Relaxed structures from a DFT study of the Al-terminated θ-CuAl2(110) / about 5 Å of melt-quenched TiN / Al-terminated θ-CuAl2(110) junction

They can include metastable forms and reference structures, such as a clean host or a free molecule. Learned potentials proposed many of the starting structures, and made any amorphous part.

One of the parted halves (Al48Cu32N19Ti19), relaxed in r2SCAN with the first 28 atoms held:
118
Lattice="9.5987 0 0 -4.7994 8.4873 0 0 0 40" pbc="T T F"
Al -0.086 3.606 28.85
Al 4.713 3.606 28.85
Al -2.486 7.85 28.85
Al 2.314 7.85 28.85
Al -0.086 0.714 30.202
Al 4.713 0.714 30.202
Al 2.314 2.255 30.202
Al 7.113 2.255 30.202
Al -2.486 4.958 30.202
Al 2.314 4.958 30.202
Al -0.086 6.498 30.202
Al 4.713 6.498 30.202
Al -0.086 3.606 31.553
Al 4.713 3.606 31.553
Al -2.486 7.85 31.553
Al 2.314 7.85 31.553
Cu 1.114 1.484 32.324
Cu 3.514 1.484 32.324
Cu 5.913 1.484 32.324
Cu 8.313 1.484 32.324
Cu -1.286 5.728 32.324
Cu 1.114 5.728 32.324
Cu 3.514 5.728 32.324
Cu 5.913 5.728 32.324
Al 2.314 3.606 33.094
Al 7.113 3.606 33.094
Al -0.086 7.85 33.094
Al 4.713 7.85 33.094
Al 0.031 7.217 15.01
Al 7.205 3.095 15.15
Cu 6.016 0.884 15.185
Cu 3.595 0.851 15.409
Cu 8.445 0.859 15.408
Cu 1.204 5.121 15.646
Cu -1.225 5.239 15.634
Al 2.463 2.976 15.7
Al 4.875 7.267 15.731
Cu 3.616 5.177 15.943
Cu 6.045 5.125 16.106
Cu 1.153 0.885 16.166
Al -0.125 3.076 16.416
Al 2.264 7.143 16.489
Al 4.999 2.82 16.563
Al -2.188 7.377 16.577
Ti 7.296 1.174 17.581
N 3.402 3.139 17.56
N -0.243 4.327 17.922
Ti -0.03 6.313 18.147
Ti 7.321 3.857 18.164
N 1.697 7.884 18.165
Ti 2.676 1.355 18.295
N 5.792 2.197 18.252
Ti 1.919 4.174 18.252
Ti 4.587 5.742 18.35
N -1.266 7.884 18.346
Ti 0.067 0.797 19.089
N 8.21 2.187 19.082
Ti 5.141 0.506 19.159
N 1.294 2.472 19.178
N 6.133 4.929 19.356
Ti -2.816 6.934 19.386
Ti 4.699 3.339 19.481
N 3.224 4.935 19.542
N 4.687 7.313 19.467
Ti 2.387 6.933 19.865
Ti -0.061 3.717 19.961
N 0.67 5.78 19.978
N 3.609 1.528 20.114
Ti 7.72 1.688 21.004
N 1.18 8.46 20.956
N -0.036 0.954 21.066
Ti 1.831 1.745 21.069
N -2.485 7.001 21.25
Ti -0.294 6.819 21.303
N -1.489 3.569 21.434
Ti 6.614 4.772 21.355
N 4.856 3.663 21.515
Ti 2.957 4.624 21.492
Ti 4.852 7.596 21.548
Ti 4.806 1.609 21.637
N 1.316 3.535 21.583
N 3.156 6.581 21.803
Al 2.063 7.927 22.666
Al -0.124 3.618 22.856
Al -2.41 7.769 23.048
Al 4.793 3.658 23.44
Cu 8.306 1.35 23.825
Cu 3.483 1.48 23.812
Cu -1.243 5.693 23.827
Cu 1.098 5.767 23.791
Cu 3.524 5.797 23.82
Cu 1.104 1.388 23.865
Cu 5.953 5.744 23.918
Cu 5.96 1.524 23.983
Al -0.048 7.854 24.453
Al 2.268 3.621 24.56
Al 7.239 3.596 24.642
Al 4.747 7.823 24.69
Al -0.085 2.219 25.935
Al -0.065 4.936 25.947
Al 2.31 6.49 25.935
Al 2.334 0.712 25.977
Al 7.128 0.718 26.014
Al 4.701 2.259 26.006
Al 4.726 5.004 25.989
Al -2.437 6.475 25.97
Al -0.083 7.846 27.22
Al 2.314 3.615 27.28
Al 7.13 3.608 27.341
Al 4.713 7.853 27.371
Cu 1.121 1.496 28.078
Cu 3.515 1.482 28.085
Cu 5.911 1.476 28.105
Cu 8.315 1.491 28.097
Cu -1.273 5.738 28.087
Cu 1.117 5.735 28.068
Cu 3.515 5.727 28.083
Cu 5.922 5.727 28.104

One of the parted halves (Al48Cu32N19Ti19, net moment 1.3 μB), relaxed in r2SCAN with the first 28 atoms held:
118
Lattice="9.5987 0 0 -4.7994 8.4873 0 0 0 40" pbc="T T F"
Al -0.086 3.606 28.85
Al 4.713 3.606 28.85
Al -2.486 7.85 28.85
Al 2.314 7.85 28.85
Al -0.086 0.714 30.202
Al 4.713 0.714 30.202
Al 2.314 2.255 30.202
Al 7.113 2.255 30.202
Al -2.486 4.958 30.202
Al 2.314 4.958 30.202
Al -0.086 6.498 30.202
Al 4.713 6.498 30.202
Al -0.086 3.606 31.553
Al 4.713 3.606 31.553
Al -2.486 7.85 31.553
Al 2.314 7.85 31.553
Cu 1.114 1.484 32.324
Cu 3.514 1.484 32.324
Cu 5.913 1.484 32.324
Cu 8.313 1.484 32.324
Cu -1.286 5.728 32.324
Cu 1.114 5.728 32.324
Cu 3.514 5.728 32.324
Cu 5.913 5.728 32.324
Al 2.314 3.606 33.094
Al 7.113 3.606 33.094
Al -0.086 7.85 33.094
Al 4.713 7.85 33.094
Al 0.009 7.231 15.009
Al 7.186 3.105 15.145
Cu 5.997 0.898 15.179
Cu 3.577 0.863 15.417
Cu 8.428 0.869 15.404
Cu 1.187 5.135 15.644
Cu -1.243 5.251 15.627
Al 2.446 2.99 15.702
Al 4.864 7.278 15.71
Cu 3.598 5.191 15.936
Cu 6.028 5.136 16.098
Cu 1.135 0.897 16.169
Al -0.141 3.087 16.408
Al 2.251 7.163 16.471
Al 4.98 2.835 16.562
Al -2.208 7.387 16.576
Ti 7.281 1.189 17.582
N 3.386 3.159 17.562
N -0.262 4.339 17.912
Ti -0.041 6.329 18.128
N 1.677 7.899 18.148
N 5.774 2.208 18.247
Ti 7.305 3.871 18.159
Ti 2.661 1.372 18.296
Ti 1.899 4.194 18.257
Ti 4.569 5.75 18.339
N -1.285 7.888 18.355
Ti 0.049 0.813 19.087
N 8.191 2.206 19.087
Ti 5.128 0.511 19.161
N 1.278 2.487 19.178
N 6.113 4.939 19.35
Ti -2.842 6.942 19.378
Ti 4.684 3.35 19.478
N 3.217 4.947 19.541
N 4.662 7.327 19.458
N 0.677 5.785 19.941
Ti 2.387 6.952 19.851
Ti -0.077 3.736 19.958
N 3.596 1.54 20.113
N 5.994 0.007 20.939
Ti 7.711 1.709 21.011
N -0.049 0.967 21.066
Ti 1.818 1.764 21.068
N -2.521 7.001 21.249
Ti -0.328 6.813 21.26
N -1.496 3.595 21.441
Ti 6.594 4.782 21.35
N 4.839 3.677 21.514
Ti 2.949 4.642 21.489
Ti 4.843 7.609 21.543
Ti 4.802 1.625 21.631
N 1.308 3.556 21.579
N 3.138 6.597 21.799
Al 2.042 7.937 22.654
Al -0.127 3.627 22.859
Al -2.42 7.773 23.045
Al 4.785 3.664 23.439
Cu 8.305 1.354 23.821
Cu 3.48 1.483 23.807
Cu -1.248 5.701 23.836
Cu 1.096 5.767 23.809
Cu 3.519 5.802 23.824
Cu 1.102 1.391 23.86
Cu 5.95 5.746 23.922
Cu 5.957 1.528 23.975
Al -0.052 7.859 24.442
Al 2.262 3.62 24.559
Al 7.234 3.597 24.639
Al 4.745 7.828 24.689
Al -0.088 2.217 25.934
Al 2.308 6.497 25.94
Al 2.332 0.715 25.974
Al 7.126 0.722 26.011
Al 4.701 2.259 26.003
Al -0.069 4.933 25.951
Al 4.723 5.005 25.991
Al -2.443 6.479 25.974
Al -0.084 7.846 27.215
Al 2.312 3.615 27.28
Al 7.129 3.609 27.34
Al 4.711 7.853 27.372
Cu 1.12 1.495 28.079
Cu 3.514 1.482 28.083
Cu 5.91 1.476 28.105
Cu 8.314 1.491 28.097
Cu -1.274 5.738 28.087
Cu 1.115 5.736 28.069
Cu 3.513 5.727 28.084
Cu 5.92 5.727 28.106
